Relaxed point defects in CaSrCuH5 (Ama2)

Each is one defect in a periodic cell, named by the atoms that it adds and removes. Nearby atoms may have rearranged, and its site needn't be the most stable one. Unless it was free, the lattice is the bulk crystal's, which may come from another functional.

Cu in place of one H atom (Ca10Cu11H49Sr10, charge +1, atomic moments summing to 0.3 μB), loosely relaxed in r2SCAN+rVV10:
80
Lattice="6.9805 -6.3844 2.2464 6.9805 6.3844 2.2464 -6.9805 0 8.9855" pbc="T T T"
H 3.017 -2.029 1.516
Cu 0.609 0.698 1.494
H 5.274 -0.209 1.715
H 4.998 4.686 1.868
Sr 5.328 -2.696 2.139
Cu 5.292 1.359 2.132
Cu 1.777 -1.313 2.224
H 2.083 0.355 2.28
H 7.506 4.973 3.459
H 4.103 -4.301 3.676
H 8.712 -1.198 3.705
H 5.221 1.437 3.694
H 1.575 -1.467 3.767
H 6.716 -4.336 4.281
H 5.282 -1.552 4.25
H 8.702 1.631 4.275
Sr 5.4 3.798 4.346
Cu 5.275 -5.14 4.404
Sr 1.8 -3.704 4.436
Sr 9.073 -3.402 4.511
Ca -0.053 0.004 4.538
Ca 3.53 -0.034 4.49
Ca 6.966 0.062 4.55
Ca 10.445 0.079 4.563
H 4.004 2.055 5.818
H 7.538 -1.935 5.88
H 12.368 -0.139 5.878
H 6.522 2.082 5.931
H 5.08 -5.158 5.976
H 0.493 -2.038 5.96
H 3.043 -2.022 5.96
H 1.767 0.231 5.987
H -0.513 2.019 6.022
H 10.113 -1.81 6.117
H -1.803 -0.241 6.074
H 5.262 -0.19 6.179
H 8.711 0.29 6.201
Sr 5.324 -2.742 6.54
H 5.228 4.843 6.465
H 1.729 -4.829 6.56
Cu 1.754 -1.278 6.619
Cu -1.806 1.25 6.639
Cu 5.229 1.37 6.608
Sr 1.788 2.693 6.611
Cu 8.72 -1.229 6.707
Ca 3.435 6.347 6.767
H 3.023 4.358 7.99
H 1.733 -1.282 8.19
H -1.813 1.165 8.209
H 5.204 1.382 8.182
H 3.964 -4.287 8.256
H 8.601 -1.33 8.266
H 0.409 4.441 8.424
Sr -1.825 3.532 8.646
H 5.249 -1.563 8.687
H 1.732 1.552 8.715
Sr 1.708 -3.636 8.823
H -1.764 -1.599 8.782
Sr 5.21 3.734 8.822
Cu 1.867 5.022 8.843
Ca 3.487 -0.003 8.938
Ca 6.929 0.044 8.945
Ca -0.009 -0.008 9.011
Ca -3.513 -0.058 9.127
H 3.938 2.025 10.237
H -2.953 1.964 10.264
H -0.469 2.071 10.332
H 2.964 -2.089 10.418
H 0.507 -2.014 10.378
H 6.473 2.016 10.423
H 1.955 4.948 10.408
H 1.783 0.209 10.567
H 5.28 -0.214 10.7
H 8.598 0.21 10.773
Cu 1.748 -1.297 11.12
Cu 5.135 1.385 11.06
Sr 1.781 2.651 11.069
H 1.289 -5.109 11.269
Ca 6.781 -0.322 12.617
H 5.12 1.377 12.636

Cu in place of one H atom (Ca10Cu11H49Sr10, charge -1, atomic moments summing to 0.3 μB), loosely relaxed in r2SCAN+rVV10:
80
Lattice="6.9805 -6.3844 2.2464 6.9805 6.3844 2.2464 -6.9805 0 8.9855" pbc="T T T"
H 2.984 -2.001 1.427
H 4.968 4.706 1.907
Sr 5.254 -2.676 2.062
Cu 1.658 -1.349 2.112
Cu 0.72 0.791 2.083
Cu 5.293 1.32 2.105
H 7.502 4.253 3.456
H 4.073 -4.324 3.664
H 1.676 -1.499 3.694
H 8.691 -1.107 3.662
H 5.248 1.403 3.665
H 6.655 -4.258 4.013
H 1.601 1.608 4.059
H 5.246 -1.538 4.182
H 8.729 1.576 4.226
Sr 9.085 -3.37 4.289
Ca 3.419 -0.006 4.313
Cu 5.276 -5.146 4.393
Sr 1.771 -3.732 4.38
Sr 5.343 3.755 4.356
Ca 6.951 0.066 4.527
Ca 10.462 0.087 4.526
Ca -0.029 -0.082 4.607
H 7.524 -1.942 5.845
H 3.99 2.016 5.786
H 3.041 -2.078 5.897
H 12.254 -0.197 5.923
H -0.499 1.992 5.925
H 6.494 2.031 5.922
H 5.133 -5.172 5.965
H 0.495 -2.066 5.983
H 10.062 -1.884 6.06
H 5.197 -0.227 6.102
H 1.792 0.182 6.05
H 8.717 0.28 6.122
H -1.813 -0.246 6.153
H 1.717 -4.85 6.518
Sr 5.309 -2.756 6.482
Sr 1.778 2.683 6.484
H 5.196 4.8 6.509
Cu 1.804 -1.333 6.618
Cu -1.792 1.296 6.62
Cu 5.2 1.308 6.591
Cu 8.713 -1.222 6.657
Ca 3.444 6.346 6.787
H 2.985 4.329 8.023
H 3.977 -4.347 8.1
H 0.496 4.314 8.114
H 1.804 -1.331 8.191
H 8.626 -1.31 8.213
H -1.792 1.272 8.185
H 5.215 1.332 8.168
H 1.781 1.553 8.615
H -1.752 -1.58 8.725
H 5.237 -1.58 8.667
Sr -1.717 3.607 8.74
Sr 1.748 -3.693 8.842
Sr 5.177 3.682 8.825
Cu 1.757 5.004 8.836
Ca -0.001 0 8.924
Ca 3.505 -0.002 8.947
Ca 6.957 0.013 9.003
Ca -3.547 -0.007 9.078
H -2.908 1.974 10.242
H -0.45 1.993 10.281
H 3.974 1.977 10.345
H 0.491 -1.985 10.353
H 6.484 2.027 10.397
H 1.868 4.95 10.394
H 2.993 -2.066 10.498
H 1.765 0.242 10.466
H -1.706 -0.223 10.626
H 5.289 -0.251 10.68
H 8.646 0.182 10.681
H 1.66 -4.853 10.995
Sr 1.752 2.644 11.043
Cu 1.724 -1.231 11.073
Cu 5.219 1.304 11.104
H 5.235 1.355 12.679
Ca 6.941 -0.192 13.167

Cu in place of one Sr atom (Ca10Cu11H50Sr9, charge -1), loosely relaxed in r2SCAN+rVV10:
80
Lattice="6.9805 -6.3844 2.2464 6.9805 6.3844 2.2464 -6.9805 0 8.9855" pbc="T T T"
H 3.037 -2.039 1.303
H 1.802 0.223 1.484
H 3.764 1.976 1.561
H 5.27 4.849 1.96
Sr 5.293 -2.688 2.086
Cu 1.844 -1.294 2.107
Cu 5.136 1.236 2.145
Ca 6.984 -6.281 2.274
Cu 2.486 1.393 2.443
H 3.966 -4.341 3.613
H 6.521 -4.336 3.733
H 8.782 -1.403 3.673
H 1.887 -1.325 3.674
H 5.354 1.207 3.712
H 7.477 4.402 3.755
H 1.967 1.591 3.945
H 5.256 -1.579 4.243
H 8.704 1.558 4.209
Sr 5.157 3.621 4.231
Cu 5.217 -5.052 4.339
Sr 1.736 -3.668 4.295
Ca 0.016 0.035 4.282
Ca 7.061 -0.101 4.556
Ca 3.579 -0.043 4.597
Ca 10.445 -0.04 4.55
H 0.481 -1.983 5.76
H -0.461 2 5.775
H 5.158 -5.066 5.915
H 2.994 -2.014 5.95
H 3.967 2.008 5.905
H 6.478 2.059 5.896
H 1.712 0.268 5.962
H 10.058 -1.79 6.121
H -1.721 -0.212 6.055
H 12.247 -0.219 6.147
H 7.433 -1.864 6.152
H 5.271 -0.226 6.187
H 8.72 0.305 6.168
H 5.248 4.812 6.391
H 1.714 -4.771 6.452
Sr 5.278 -2.745 6.521
Cu 1.68 -1.244 6.543
Sr 1.735 2.759 6.5
Cu -1.715 1.313 6.555
Cu 5.247 1.326 6.626
Cu 8.739 -1.185 6.755
H 3.988 -4.343 8.112
H 1.646 -1.252 8.11
H -1.734 1.383 8.135
H 0.423 4.333 8.13
H 5.214 1.354 8.195
H 2.983 4.344 8.161
H 8.719 -1.248 8.318
H -1.724 -1.549 8.632
H 1.693 1.597 8.641
Sr 1.737 -3.64 8.743
H 5.196 -1.572 8.683
Ca -3.505 -0.019 8.841
Sr 5.248 3.709 8.754
Cu 1.692 5.06 8.841
Ca 3.444 0.028 8.949
Ca -0.032 0.035 8.993
Ca 6.944 0.015 8.972
Ca 10.461 0.013 8.966
H 2.959 -1.941 10.226
H 0.475 -1.949 10.293
H 3.946 2.066 10.334
H 6.458 2.048 10.366
H -0.643 2.079 10.415
H 1.654 5.052 10.419
H -1.797 -0.238 10.502
H 8.704 0.202 10.548
H 5.183 -0.191 10.571
H 1.71 0.255 10.557
H 1.772 -4.939 10.701
Sr 5.095 -2.648 11.071
Cu 1.737 -1.28 11.092
Cu 5.186 1.338 11.087
Sr 1.697 2.702 11.05
H 5.18 1.343 12.661

Cu in place of one Ca atom (Ca9Cu11H50Sr10, charge -1), loosely relaxed in r2SCAN+rVV10:
80
Lattice="6.9805 -6.3844 2.2464 6.9805 6.3844 2.2464 -6.9805 0 8.9855" pbc="T T T"
H 1.098 -0.054 0.882
H 2.871 -1.896 1.298
Cu 1.465 -1.293 1.896
Sr 5.138 -2.697 2.025
H 4.083 2.489 2.005
H 5.594 4.929 2.02
Cu 5.188 1.329 2.133
H 3.902 -4.327 3.537
H 1.711 -1.005 3.453
H 8.844 -1.357 3.676
H 5.37 1.252 3.71
H 5.101 -1.461 4.132
H 1.682 1.584 4.113
Sr 8.605 -3.762 4.178
H 6.215 -3.691 4.172
H 8.677 1.472 4.203
H 7.596 3.726 4.227
Cu 5.204 -4.923 4.323
Sr 5.208 3.647 4.254
Ca -0.103 0.057 4.404
Ca 6.981 -0.052 4.521
Ca 3.46 0.073 4.471
Ca 10.496 0.093 4.458
Cu 13.442 -0.135 4.825
H 0.387 -1.965 5.748
H 2.926 -1.987 5.789
H 7.45 -2.006 5.789
H -0.566 2.025 5.76
H 3.929 1.999 5.847
H 5.039 -5.066 5.899
H 9.971 -1.973 5.93
H -1.874 -0.184 6.025
H 6.421 1.995 5.964
H 5.148 -0.234 6.148
H 12.307 -0.091 6.102
H 1.667 0.226 6.054
H 8.743 0.252 6.135
H 5.23 4.868 6.347
Sr 8.622 2.791 6.44
H 1.613 -4.809 6.464
Sr 5.197 -2.694 6.469
Cu 1.65 -1.309 6.534
Sr 1.669 2.662 6.476
Cu 8.669 -1.294 6.576
Cu -1.809 1.339 6.552
Cu 5.155 1.29 6.656
H 3.049 4.33 7.563
H 3.901 -4.277 8.127
H 1.612 -1.419 8.108
H 8.5 -1.329 8.137
H -1.747 1.319 8.133
H 5.071 1.337 8.238
H 0.536 4.222 8.296
H -1.674 -1.551 8.667
H 5.24 -1.592 8.699
H 1.805 1.531 8.67
Sr 5.093 3.757 8.721
Cu 1.977 4.875 8.694
Ca -3.609 -0.096 8.767
Ca 10.367 0.007 8.843
Sr 1.615 -3.783 8.92
Ca 3.422 -0.118 8.901
Ca -0.052 0.029 8.991
Ca 6.906 -0.004 9.086
H 2.854 4.369 9.944
H 2.945 -1.94 10.251
H -0.54 1.981 10.324
H 6.326 2.04 10.309
H -0.6 -5.182 10.496
H 0.44 -2.045 10.5
H -1.983 -0.131 10.507
H 5.096 -0.207 10.628
H 1.701 0.232 10.582
H 8.866 0.096 10.78
H 2.575 -4.415 11.012
Sr 5.099 -2.713 11.111
Cu 1.733 -1.286 11.1
Sr 1.651 2.688 11.109
Cu 5.432 1.191 11.375
H 4.019 1.89 11.781
